Relaxed structures: P42/mnm RuO2(110) on Pm-3m PrHg(100)

4 cells of RuO2(110) on 5 of PrHg(100), with [1-1-2] along [012]; the film is strained by −2.8% and −4.3% in the plane and +1.5% along its normal. The learned potential PET-MAD placed the film on the substrate, for up to three pairs of terminations. DFT then relaxed up to 6 Å on each side of the interface, with the rest of the substrate held and the rest of the film rigid, and the same atoms of each slab alone.

The interface (20 Hg, 64 O, 20 Pr and 32 Ru atoms), relaxed in r2SCAN+rVV10:
136
Lattice="3.8251 7.6502 0 -7.6502 3.8251 0 0 0 40.96" pbc="T T F"
Hg -1.905 1.903 6.76
Hg -5.73 5.728 6.76
Hg -1.905 5.728 6.76
Hg 1.92 5.728 6.76
Hg -1.905 9.554 6.76
Pr -3.819 3.817 8.573
Pr 0.006 3.817 8.573
Pr -3.819 7.643 8.573
Pr 0.006 7.642 8.573
Pr -3.819 11.468 8.573
Hg -1.903 1.915 10.55
Hg -5.729 5.74 10.55
Hg -1.903 5.74 10.55
Hg 1.922 5.74 10.55
Hg -1.903 9.566 10.55
Pr 0 0 12.556
Pr -3.825 3.825 12.556
Pr 0 3.825 12.556
Pr -3.825 7.65 12.556
Pr 0 7.65 12.556
Hg -1.913 1.913 14.469
Hg -5.738 5.738 14.469
Hg -1.913 5.738 14.469
Hg 1.913 5.738 14.469
Hg -1.913 9.563 14.469
Pr 0.008 0.015 16.287
Pr -3.846 7.654 16.345
Pr -3.781 3.788 16.376
Pr 0.02 3.834 16.384
Pr -0.035 7.656 16.361
Hg -5.739 5.657 18.143
Hg -1.954 5.728 18.125
Hg -1.958 9.704 18.137
Hg -1.892 1.744 18.169
Hg 1.981 5.824 18.156
Pr -3.883 7.352 20.444
Pr -0.455 7.74 20.395
Pr -3.283 3.68 20.495
Pr 0.112 4.288 20.502
O -1.118 2.404 20.887
O -2.594 9.114 20.901
Pr -7.468 3.872 21.042
O 1.134 6.553 21.527
O -5.218 4.412 21.557
O -5.774 7.368 21.635
O 0.015 9.498 21.686
O -3.531 6.605 22.685
O -2.69 3.797 22.83
O -1.158 7.474 22.82
O -0.239 4.494 22.881
Ru -1.888 5.638 22.909
O -4.215 9.935 22.863
O 0.499 1.472 22.987
Ru -1.167 2.516 22.985
Ru 1.614 5.12 22.986
Ru 0.745 8.185 23.039
Ru -2.485 8.982 23.003
Ru -4.679 3.013 23.145
Ru -5.317 5.959 23.057
Ru 2.954 7.848 23.751
O -5.596 7.492 24.235
O -4.896 4.51 24.316
O 1.35 6.692 24.273
O 0.086 9.455 24.34
O -0.916 2.707 24.946
O -1.795 5.569 24.918
O -2.667 8.536 24.9
O -3.502 11.264 25.151
Ru -0.341 1.297 26.246
Ru -1.3 4.15 26.205
O 0.457 4.746 26.188
O 2.699 5.476 26.243
O -6.231 5.709 26.249
O -4.006 6.421 26.181
Ru -2.251 7.019 26.193
Ru -5.595 7.498 26.215
O -0.488 7.591 26.237
O -5.257 2.808 26.345
O -3.061 3.575 26.269
Ru -4.654 4.621 26.266
Ru 1.102 6.535 26.296
O 1.721 8.336 26.294
Ru 0.143 9.404 26.287
Ru -3.174 9.834 26.313
O -0.816 2.703 27.528
O -1.772 5.572 27.528
O -2.728 8.441 27.528
O -3.685 11.309 27.528
O -4.644 4.615 28.198
O 1.094 6.528 28.198
O -5.6 7.484 28.198
O 0.138 9.397 28.198
Ru -4.166 3.18 29.442
Ru 1.572 5.093 29.442
Ru -5.122 6.049 29.442
Ru 0.616 7.961 29.442
O -1.448 0.901 29.47
O 0.765 1.638 29.478
Ru -0.82 2.703 29.5
O -2.404 3.77 29.47
O -0.191 4.507 29.478
Ru -1.776 5.572 29.5
O -3.36 6.638 29.47
O -1.147 7.376 29.478
Ru -2.733 8.441 29.5
O -4.316 9.507 29.47
O -2.103 10.245 29.478
Ru -3.689 11.31 29.5
O -4.638 4.617 30.682
O 1.1 6.529 30.682
O -5.594 7.485 30.682
O 0.143 9.398 30.682
O -0.827 2.699 31.451
O -1.783 5.568 31.451
O -2.739 8.437 31.451
O -3.696 11.306 31.451
Ru -4.65 4.611 32.561
Ru 1.087 6.524 32.561
Ru -5.607 7.48 32.561
Ru 0.131 9.392 32.561
O -5.275 2.809 32.707
O -3.068 3.545 32.727
O 0.463 4.722 32.707
O 2.669 5.457 32.727
O -6.232 5.678 32.707
O -4.024 6.414 32.727
O -0.494 7.591 32.707
O 1.713 8.326 32.727
Ru -0.348 1.268 32.772
Ru -1.304 4.136 32.772
Ru -2.26 7.005 32.772
Ru -3.217 9.874 32.772
O -0.816 2.706 33.919
O -1.772 5.574 33.919
O -2.729 8.443 33.919
O -3.685 11.312 33.919

The strained slab of P42/mnm RuO2(110) alone (64 O and 32 Ru atoms), relaxed in r2SCAN+rVV10:
96
Lattice="3.8251 7.6502 0 -7.6502 3.8251 0 0 0 25.6" pbc="T T F"
O -3.529 1.788 6.741
O -5.442 7.526 6.741
O -4.494 4.654 6.754
O 1.244 6.567 6.753
O 0.659 1.591 7.722
O -0.297 4.459 7.722
O -1.254 7.329 7.722
O -2.21 10.197 7.721
Ru -4.247 3.139 7.861
Ru 1.491 5.052 7.861
Ru -5.206 6.015 7.861
Ru 0.532 7.927 7.861
Ru -0.91 2.662 8.13
Ru -1.866 5.53 8.129
Ru -2.822 8.399 8.13
Ru -3.778 11.268 8.129
O -1.523 0.864 8.166
O -2.479 3.732 8.166
O -3.436 6.601 8.166
O -4.392 9.47 8.167
O -4.759 4.566 9.204
O 0.978 6.479 9.204
O -5.713 7.435 9.208
O 0.024 9.348 9.208
O -0.724 2.723 9.98
O -1.68 5.592 9.98
O -2.636 8.461 9.98
O -3.592 11.33 9.98
O -3.011 3.555 11.116
Ru -4.602 4.618 11.133
O 2.726 5.468 11.116
O -3.967 6.423 11.116
Ru 1.136 6.531 11.133
Ru -5.558 7.487 11.135
O 1.77 8.336 11.116
Ru 0.18 9.4 11.135
Ru -0.289 1.274 11.24
O -5.228 2.816 11.227
Ru -1.246 4.143 11.24
O 0.51 4.729 11.227
O -6.184 5.685 11.227
Ru -2.202 7.012 11.24
O -0.446 7.597 11.227
Ru -3.158 9.881 11.24
O -0.786 2.702 12.467
O -1.742 5.571 12.467
O -2.698 8.44 12.467
O -3.655 11.309 12.467
O -4.614 4.615 13.138
O 1.124 6.527 13.138
O -5.57 7.484 13.138
O 0.168 9.396 13.138
O -1.418 0.9 14.409
O 0.796 1.638 14.417
Ru -0.79 2.703 14.439
Ru -4.136 3.179 14.381
O -2.374 3.769 14.409
O -0.161 4.506 14.417
Ru 1.602 5.092 14.381
Ru -1.746 5.572 14.439
Ru -5.092 6.048 14.381
O -3.33 6.638 14.409
O -1.117 7.375 14.417
Ru 0.646 7.961 14.381
Ru -2.703 8.441 14.439
O -4.287 9.507 14.409
O -2.073 10.244 14.417
Ru -3.659 11.309 14.439
O -4.608 4.616 15.621
O 1.13 6.529 15.621
O -5.564 7.485 15.621
O 0.173 9.398 15.621
O -0.797 2.699 16.39
O -1.753 5.568 16.39
O -2.709 8.437 16.39
O -3.666 11.305 16.39
Ru -4.62 4.611 17.5
Ru 1.117 6.523 17.5
Ru -5.577 7.479 17.5
Ru 0.161 9.392 17.5
O -5.245 2.809 17.646
O 0.493 4.721 17.646
O -6.202 5.678 17.646
O -0.464 7.59 17.646
Ru -0.318 1.267 17.711
O -3.038 3.544 17.666
Ru -1.274 4.136 17.711
O 2.699 5.457 17.666
O -3.994 6.413 17.666
Ru -2.23 7.005 17.711
O 1.743 8.326 17.666
Ru -3.187 9.874 17.711
O -0.786 2.705 18.858
O -1.742 5.574 18.858
O -2.699 8.443 18.858
O -3.655 11.312 18.858
